Relaxed structures from a DFT study of Ru on Ti's site in TiC (Fm-3m)

They can include metastable forms and reference structures, such as a clean host or a free molecule. Learned potentials proposed many of the starting structures, and made any amorphous part.

A periodic cell (C64RuTi63), relaxed in PBEsol:
128
Lattice="0 8.5862 8.5862 8.5862 0 8.5862 8.5862 8.5862 0" pbc="T T T"
Ti 2.141 0.001 2.143
C 2.135 2.139 2.137
Ti 4.292 2.15 2.148
Ti 2.146 4.295 2.148
C 4.291 4.295 2.145
Ti 6.436 4.294 2.148
Ti 4.29 6.439 2.148
Ti 8.584 6.444 2.143
C 6.447 6.45 2.137
C 8.584 8.588 2.156
Ti 4.291 0.001 4.293
Ti 2.146 2.15 4.293
C 4.291 2.147 4.293
Ti 6.436 2.15 4.292
C 2.144 4.295 4.293
Ti 4.291 4.295 4.293
C 6.438 4.295 4.293
Ti 8.584 4.295 4.293
Ti 2.146 6.439 4.292
C 4.291 6.442 4.293
Ti 6.436 6.439 4.293
C 8.584 6.439 4.292
Ti 10.732 6.439 4.293
C 6.436 8.588 4.292
Ti 8.584 8.588 4.271
C 10.733 8.588 4.292
C 8.584 10.736 4.292
Ti 6.44 0.002 6.442
Ti 4.29 2.15 6.437
C 6.447 2.139 6.448
Ti 8.584 2.145 6.442
Ti 2.146 4.294 6.437
C 4.291 4.295 6.44
Ti 6.436 4.295 6.437
C 8.584 4.294 6.437
Ti 10.733 4.295 6.437
Ti 4.292 6.439 6.437
C 6.438 6.442 6.44
Ti 8.584 6.44 6.438
C 10.73 6.442 6.44
Ti 12.876 6.439 6.437
C 2.135 6.45 6.448
C 4.29 8.588 6.437
Ti 6.436 8.588 6.438
C 8.584 8.588 6.437
Ti 10.732 8.588 6.438
C 12.878 8.588 6.437
C 6.438 10.733 6.44
Ti 8.584 10.735 6.438
C 10.73 10.733 6.44
C 8.584 12.882 6.437
Ru 8.584 0.002 8.585
Ti 6.44 2.145 8.586
Ti 10.728 2.145 8.586
C 8.584 2.158 8.586
Ti 4.291 4.295 8.586
C 6.435 4.294 8.586
Ti 8.584 4.273 8.586
C 10.733 4.294 8.586
Ti 12.877 4.295 8.586
Ti 2.141 6.444 8.586
C 4.29 6.439 8.586
Ti 6.436 6.44 8.586
C 8.584 6.439 8.586
Ti 10.732 6.44 8.586
C 12.878 6.439 8.586
Ti 15.027 6.444 8.586
C 2.154 8.588 8.586
Ti 4.269 8.588 8.586
C 6.435 8.588 8.586
Ti 8.584 8.587 8.586
C 10.733 8.588 8.586
Ti 12.898 8.588 8.586
C 15.014 8.588 8.586
C 4.29 10.736 8.586
Ti 6.436 10.735 8.586
C 8.584 10.737 8.586
Ti 10.732 10.735 8.586
C 12.878 10.736 8.586
C 6.436 12.882 8.586
Ti 8.584 12.902 8.586
C 10.733 12.882 8.586
C 8.584 15.018 8.586
Ti 8.584 2.145 10.729
C 8.584 4.294 10.734
C 6.438 6.442 10.731
Ti 8.584 6.44 10.734
C 10.73 6.442 10.731
C 4.29 8.588 10.734
Ti 6.436 8.588 10.734
C 8.584 8.588 10.735
Ti 10.732 8.588 10.734
C 12.878 8.588 10.734
Ti 15.027 8.588 10.729
C 6.438 10.733 10.731
Ti 8.584 10.735 10.734
C 10.73 10.733 10.731
Ti 12.876 10.736 10.734
C 15.033 10.725 10.723
C 8.584 12.882 10.734
Ti 10.732 12.88 10.734
C 12.877 12.881 10.731
Ti 15.022 12.882 10.734
C 10.722 15.036 10.723
Ti 12.878 15.026 10.734
Ti 8.584 4.294 12.879
C 8.584 6.439 12.88
C 6.435 8.588 12.88
Ti 8.584 8.588 12.9
C 10.733 8.588 12.88
Ti 12.877 8.588 12.879
C 8.584 10.736 12.88
Ti 10.733 10.736 12.878
C 12.877 10.733 12.879
Ti 15.022 10.736 12.88
C 10.73 12.881 12.879
Ti 12.877 12.881 12.879
C 15.024 12.881 12.879
C 12.877 15.028 12.879
Ti 15.022 15.025 12.878
Ti 8.584 6.444 15.028
C 8.584 8.588 15.016
Ti 10.728 8.588 15.028
C 10.722 10.725 15.034
Ti 12.878 10.736 15.023
C 12.877 12.881 15.026
Ti 15.022 12.88 15.024
C 15.033 15.036 15.034
